Relaxed structures: ZnHfSb

In ZnHfSb, every Zn atom was replaced by Ag, Cd or In. Each began in the structure of ZnHfSb, and the atoms and the lattice relaxed within its symmetry.

ZnHfSb (P4/nmm), relaxed in vdW-DF3-opt2 (Quantum ESPRESSO):
{"group": "P4/nmm", "origin": 2, "cell": {"a": 4.279, "c": 6.813}, "sites": [["Hf", "2a", 0.25, 0.75, 0], ["Sb", "2c", 0.25, 0.25, 0.3102], ["Zn", "2c", 0.25, 0.25, 0.7087]]}

ZnHfSb (P4/nmm), relaxed in r2SCAN+SOC (our DFT code):
{"group": "P4/nmm", "origin": 2, "cell": {"a": 4.306, "c": 6.805}, "sites": [["Hf", "2a", 0.25, 0.75, 0], ["Sb", "2c", 0.25, 0.25, 0.3079], ["Zn", "2c", 0.25, 0.25, 0.7061]]}

AgHfSb (P4/nmm), relaxed in PBEsol (our DFT code):
{"group": "P4/nmm", "origin": 2, "cell": {"a": 4.34, "c": 6.924}, "sites": [["Ag", "2c", 0.25, 0.25, 0.704], ["Hf", "2a", 0.25, 0.75, 0], ["Sb", "2c", 0.25, 0.25, 0.2952]]}

CdHfSb (P4/nmm), relaxed in PBEsol (our DFT code):
{"group": "P4/nmm", "origin": 2, "cell": {"a": 4.392, "c": 7.068}, "sites": [["Cd", "2c", 0.25, 0.25, 0.6934], ["Hf", "2a", 0.25, 0.75, 0], ["Sb", "2c", 0.25, 0.25, 0.2891]]}

InHfSb (P4/nmm), relaxed in PBEsol (our DFT code):
{"group": "P4/nmm", "origin": 2, "cell": {"a": 4.49, "c": 7.01}, "sites": [["Hf", "2a", 0.25, 0.75, 0], ["In", "2c", 0.25, 0.25, 0.7006], ["Sb", "2c", 0.25, 0.25, 0.2895]]}

InHfSb (P4/nmm), relaxed in vdW-DF3-opt2 (Quantum ESPRESSO):
{"group": "P4/nmm", "origin": 2, "cell": {"a": 4.517, "c": 7.058}, "sites": [["Hf", "2a", 0.25, 0.75, 0], ["In", "2c", 0.25, 0.25, 0.7013], ["Sb", "2c", 0.25, 0.25, 0.2892]]}

InHfSb (P4/nmm), relaxed in r2SCAN+SOC (our DFT code):
{"group": "P4/nmm", "origin": 2, "cell": {"a": 4.535, "c": 7.032}, "sites": [["Hf", "2a", 0.25, 0.75, 0], ["In", "2c", 0.25, 0.25, 0.7005], ["Sb", "2c", 0.25, 0.25, 0.289]]}

InHfSb (P4/nmm), relaxed in HSE06 (our DFT code):
{"group": "P4/nmm", "origin": 2, "cell": {"a": 4.527, "c": 7.043}, "sites": [["Hf", "2a", 0.25, 0.75, 0], ["In", "2c", 0.25, 0.25, 0.698], ["Sb", "2c", 0.25, 0.25, 0.2896]]}

CdHfSb (P4/nmm), held on the lattice of ZnHfSb, relaxed in r2SCAN (our DFT code):
{"group": "P4/nmm", "origin": 2, "cell": {"a": 4.303, "c": 6.818}, "sites": [["Cd", "2c", 0.25, 0.25, 0.6919], ["Hf", "2a", 0.25, 0.75, 0], ["Sb", "2c", 0.25, 0.25, 0.2917]]}

CdHfSb (P4/nmm), held on the lattice of ZnHfSb, relaxed in PBEsol (our DFT code):
{"group": "P4/nmm", "origin": 2, "cell": {"a": 4.251, "c": 6.792}, "sites": [["Cd", "2c", 0.25, 0.25, 0.6925], ["Hf", "2a", 0.25, 0.75, 0], ["Sb", "2c", 0.25, 0.25, 0.294]]}
